Relaxed surfaces of Y2SeS2 (Pnma)

Miller indices refer to the conventional cell with roughly a = 10.8 Å, b = 3.9 Å, c = 10.6 Å. A slab's termination, or an adsorbate's site, needn't be the most stable one. Unless it was free, the lattice is the bulk crystal's, which may come from another functional.

A (100) slab (8 S, 4 Se and 8 Y atoms), relaxed in r2SCAN+rVV10 with the first 6 atoms held:
20
Lattice="3.9307 0 0 0 10.6406 0 0 0 25.5418" pbc="T T F"
S 2.948 4.73 11.35
Y 2.948 0.089 12.222
S 0.983 2.069 12.531
S 2.948 7.389 13.011
Y 0.983 5.409 13.32
S 0.983 10.05 14.192
S 2.948 8.746 7.514
Y 0.983 10.27 8.21
S 0.983 5.706 8.683
Se 2.948 1.631 9.021
Y 2.948 7.07 9.793
Y 0.983 3.418 10.088
Se 0.983 9.195 10.699
Se 2.948 3.874 14.843
Y 2.948 8.738 15.453
Y 0.983 1.749 15.748
Se 0.983 6.951 16.521
S 2.948 0.386 16.859
Y 2.948 4.95 17.332
S 0.983 3.426 18.028

A (101) slab (16 S, 8 Se and 16 Y atoms), relaxed in r2SCAN+rVV10:
40
Lattice="3.9307 0 0 0 15.1052 0 0 0 29.9028" pbc="T T F"
S 0.983 12.011 7.744
Se 2.948 8.501 7.958
Se 0.983 0.588 8.519
Y 2.948 13.456 8.945
S 0.983 4.194 9.406
Y 2.948 6.246 9.402
Y 0.983 9.913 9.457
Y 2.948 2.14 9.798
S 0.983 12.548 10.793
S 0.983 7.208 10.925
S 2.948 9.928 11.533
S 2.948 0.159 11.719
S 2.948 3.236 12.354
Y 2.948 12.498 12.619
Y 0.983 5.098 12.684
Y 0.983 1.279 13.371
Y 0.983 8.977 13.35
Se 2.948 6.812 13.74
Se 0.983 13.656 14.392
S 2.948 10.608 14.621
S 0.983 4.269 15.281
Se 2.948 1.221 15.511
Se 0.983 8.065 16.163
Y 2.948 13.598 16.531
Y 2.948 5.9 16.553
Y 2.948 9.779 17.219
Y 0.983 2.379 17.283
S 0.983 11.641 17.549
S 0.983 14.718 18.184
S 0.983 4.949 18.37
S 2.948 7.669 18.978
S 2.948 2.329 19.11
Y 0.983 12.737 20.105
Y 2.948 4.964 20.445
Y 0.983 8.631 20.501
S 2.948 10.683 20.497
Y 0.983 1.421 20.958
Se 2.948 14.289 21.384
Se 0.983 6.376 21.944
S 2.948 2.866 22.158

A (013) slab (32 S, 16 Se and 32 Y atoms), relaxed in r2SCAN+rVV10:
80
Lattice="10.7213 0 0 0 15.8833 0 0 0 24.3842" pbc="T T F"
S 2.405 7.886 7.324
S 2.956 15.827 7.324
Se 0.338 4.58 7.799
Y 10.593 7.413 7.842
Se 5.023 12.522 7.799
Y 5.489 15.355 7.842
S 6.548 1.953 7.953
Y 1.995 2.253 7.954
S 9.534 9.894 7.953
Y 3.366 10.195 7.954
S 3.878 4.274 8.436
S 1.483 12.216 8.436
Se 10.202 1.174 8.537
Se 5.88 9.116 8.537
S 8.154 6.28 8.579
S 7.928 14.221 8.579
Y 5.429 6.361 8.826
Y 10.653 14.303 8.826
Y 8.561 3.51 9.006
Y 7.521 11.452 9.006
Y 5.181 2.44 10.186
Y 0.18 10.381 10.186
Y 2.014 5.057 10.323
Y 3.346 12.999 10.323
Se 0.468 7.505 10.539
Se 4.892 15.447 10.539
S 2.414 2.29 10.561
S 2.946 10.232 10.561
S 6.559 4.725 10.7
S 9.523 12.666 10.7
S 4.051 6.978 11.064
S 1.309 14.92 11.064
S 7.79 1.469 11.266
Se 10.168 4.179 11.296
S 8.292 9.41 11.266
Se 5.914 12.12 11.296
Y 10.576 1.364 11.38
Y 8.574 6.583 11.438
Y 5.506 9.306 11.38
Y 7.508 14.525 11.438
Y 3.213 0.067 12.946
Y 2.147 8.008 12.946
Y 5.215 5.285 13.004
Y 0.146 13.227 13.004
Se 4.807 2.471 13.088
S 2.429 5.181 13.118
Se 0.554 10.413 13.088
S 2.932 13.123 13.118
S 6.67 7.613 13.32
S 9.412 15.555 13.32
S 1.199 1.925 13.684
S 4.162 9.867 13.684
S 7.775 4.36 13.823
Se 10.253 7.086 13.846
S 8.307 12.301 13.823
Se 5.829 15.028 13.846
Y 7.375 1.592 14.062
Y 8.707 9.534 14.062
Y 10.541 4.21 14.198
Y 5.541 12.152 14.198
Y 3.201 3.139 15.378
Y 2.16 11.081 15.378
Y 0.068 0.288 15.558
Y 5.292 8.23 15.558
S 2.793 0.37 15.805
Se 4.841 5.476 15.847
S 2.568 8.312 15.805
Se 0.52 13.417 15.847
S 9.239 2.376 15.948
S 6.843 10.318 15.948
Y 7.356 4.397 16.43
S 1.187 4.697 16.432
Y 8.726 12.338 16.43
S 4.173 12.639 16.432
Y 0.128 7.178 16.542
Y 5.232 15.12 16.542
Se 5.699 2.07 16.586
Se 10.383 10.011 16.586
S 8.316 6.706 17.06
S 7.765 14.647 17.06

A (301) slab (32 S, 16 Se and 32 Y atoms), relaxed in r2SCAN+rVV10 with the first 32 atoms held:
80
Lattice="3.9307 0 0 0 33.674 0 0 0 28.9568" pbc="T T F"
Se 0.983 24.63 12.004
Y 0.983 9.902 12.066
Y 2.948 26.673 12.262
Y 0.983 17.354 12.43
Y 0.983 0.686 12.487
S 0.983 20.772 12.746
S 2.948 2.661 12.823
Y 2.948 6.079 13.139
Y 2.948 22.747 13.082
Y 0.983 30.435 13.307
Y 2.948 13.532 13.503
Se 2.948 32.478 13.565
S 2.948 10.756 13.79
S 0.983 7.857 14.063
S 2.948 28.713 14.166
Se 2.948 18.204 14.426
Se 0.983 15.316 14.531
S 0.983 4.808 14.79
S 2.948 25.663 14.894
S 0.983 22.764 15.167
Se 0.983 1.043 15.392
Y 0.983 19.989 15.454
Y 2.948 3.086 15.649
Y 0.983 27.441 15.818
Y 0.983 10.773 15.874
S 0.983 30.859 16.133
S 2.948 12.748 16.211
Y 2.948 16.166 16.527
Y 2.948 32.834 16.47
Y 0.983 6.848 16.695
Y 2.948 23.619 16.891
Se 2.948 8.891 16.952
Se 2.948 31.659 7.675
S 2.948 5.812 8.111
S 0.983 18.21 8.075
S 0.983 2.43 8.204
Se 0.983 14.441 8.449
Y 0.983 33.479 8.751
Y 2.948 16.568 8.94
Y 0.983 7.086 9.208
S 2.948 26.116 9.23
Y 0.983 24.417 9.297
S 0.983 10.7 9.389
Se 2.948 22.25 9.501
Y 2.948 3.405 9.713
Y 2.948 12.654 9.704
Y 2.948 30.035 9.835
Y 0.983 20.129 9.909
S 2.948 0.653 10.438
S 0.983 31.535 10.793
S 2.948 18.622 10.876
Se 2.948 8.151 11.09
Se 0.983 5.112 11.186
S 0.983 28.379 11.223
S 2.948 15.579 11.52
S 0.983 12.703 11.825
S 2.948 20.818 17.132
S 0.983 17.941 17.436
S 2.948 5.142 17.734
Se 2.948 28.408 17.771
Se 0.983 25.369 17.867
S 0.983 14.899 18.081
S 2.948 1.985 18.164
S 0.983 32.868 18.519
Y 2.948 13.391 19.048
Y 0.983 3.486 19.121
Y 0.983 30.115 19.244
Y 0.983 20.866 19.253
Se 0.983 11.271 19.456
S 2.948 22.82 19.568
S 0.983 7.405 19.727
Y 2.948 9.103 19.66
Y 2.948 26.435 19.749
Y 0.983 16.952 20.017
Y 2.948 0.041 20.206
Se 2.948 19.08 20.508
S 0.983 27.709 20.846
S 2.948 31.09 20.753
S 2.948 15.311 20.882
Se 0.983 1.861 21.282
